Relaxed crystal structures

Ta3Fe5B2 (P4/mbm), relaxed in r2SCAN:
{"group": "P4/mbm", "cell": {"a": 8.687, "c": 3.005}, "sites": [["Ta", "2a", 0, 0, 0], ["Ta", "4g", 0.1753, 0.6753, 0], ["Fe", "2c", 0, 0.5, 0.5], ["Fe", "8j", 0.0697, 0.222, 0.5], ["B", "4g", 0.3814, 0.8814, 0]]}

Mg3Co5B2 (Pbam), no spin, relaxed in r2SCAN:
{"group": "Pbam", "cell": {"a": 8.704, "b": 9.085, "c": 2.793}, "sites": [["Mg", "2a", 0, 0, 0], ["Mg", "4g", 0.1973, 0.3418, 0], ["Co", "2d", 0, 0.5, 0.5], ["Co", "4h", 0.0432, 0.7672, 0.5], ["Co", "4h", 0.2266, 0.0942, 0.5], ["B", "4g", 0.1161, 0.6264, 0]]}

HfCo3B (P4/mbm), relaxed in r2SCAN:
{"group": "P4/mbm", "cell": {"a": 8.654, "c": 2.996}, "sites": [["Co", "2a", 0, 0, 0], ["Hf", "4g", 0.1763, 0.6763, 0], ["Co", "2c", 0, 0.5, 0.5], ["Co", "8j", 0.0672, 0.2187, 0.5], ["B", "4g", 0.3808, 0.8808, 0]]}

Hf2Co5NiB2 (P4/mbm), relaxed in r2SCAN:
{"group": "P4/mbm", "cell": {"a": 8.544, "c": 3.039}, "sites": [["Ni", "2a", 0, 0, 0], ["Hf", "4g", 0.1774, 0.6774, 0], ["Co", "2c", 0, 0.5, 0.5], ["Co", "8j", 0.0671, 0.219, 0.5], ["B", "4g", 0.3811, 0.8811, 0]]}

MgNiRh2B (P4/mbm), relaxed in r2SCAN:
{"group": "P4/mbm", "cell": {"a": 9.127, "c": 2.901}, "sites": [["Ni", "2a", 0, 0, 0], ["Mg", "4g", 0.1801, 0.6801, 0], ["Ni", "2c", 0, 0.5, 0.5], ["Rh", "8j", 0.0616, 0.2221, 0.5], ["B", "4g", 0.38, 0.88, 0]]}

Mg2NiRh4PtB2 (P4/mbm), relaxed in r2SCAN:
{"group": "P4/mbm", "cell": {"a": 9.304, "c": 2.927}, "sites": [["Ni", "2a", 0, 0, 0], ["Mg", "4g", 0.1781, 0.6781, 0], ["Pt", "2c", 0, 0.5, 0.5], ["Rh", "8j", 0.0697, 0.2148, 0.5], ["B", "4g", 0.3674, 0.8674, 0]]}

MgNiRh2B (P4/mmm), relaxed in r2SCAN:
{"group": "P4/mmm", "cell": {"a": 4.073, "c": 3.836}, "sites": [["Mg", "1a", 0, 0, 0], ["Ni", "1c", 0.5, 0.5, 0], ["Rh", "2e", 0, 0.5, 0.5], ["B", "1d", 0.5, 0.5, 0.5]]}

MgNiRh2B (P2/m), relaxed in r2SCAN:
{"group": "P2/m", "cell": {"a": 9.201, "b": 2.883, "c": 9.179, "beta": 91.18}, "sites": [["Ni", "1a", 0, 0, 0], ["Ni", "1g", 0.5, 0, 0.5], ["Rh", "1f", 0, 0.5, 0.5], ["Rh", "1e", 0.5, 0.5, 0], ["Mg", "2m", 0.1885, 0, 0.6616], ["Mg", "2m", 0.3121, 0, 0.1641], ["B", "2m", 0.3718, 0, 0.8707], ["B", "2m", 0.1207, 0, 0.3638], ["Ni", "2n", 0.0574, 0.5, 0.2187], ["Rh", "2n", 0.791, 0.5, 0.0826], ["Rh", "2n", 0.5639, 0.5, 0.286], ["Rh", "2n", 0.2823, 0.5, 0.4126]]}
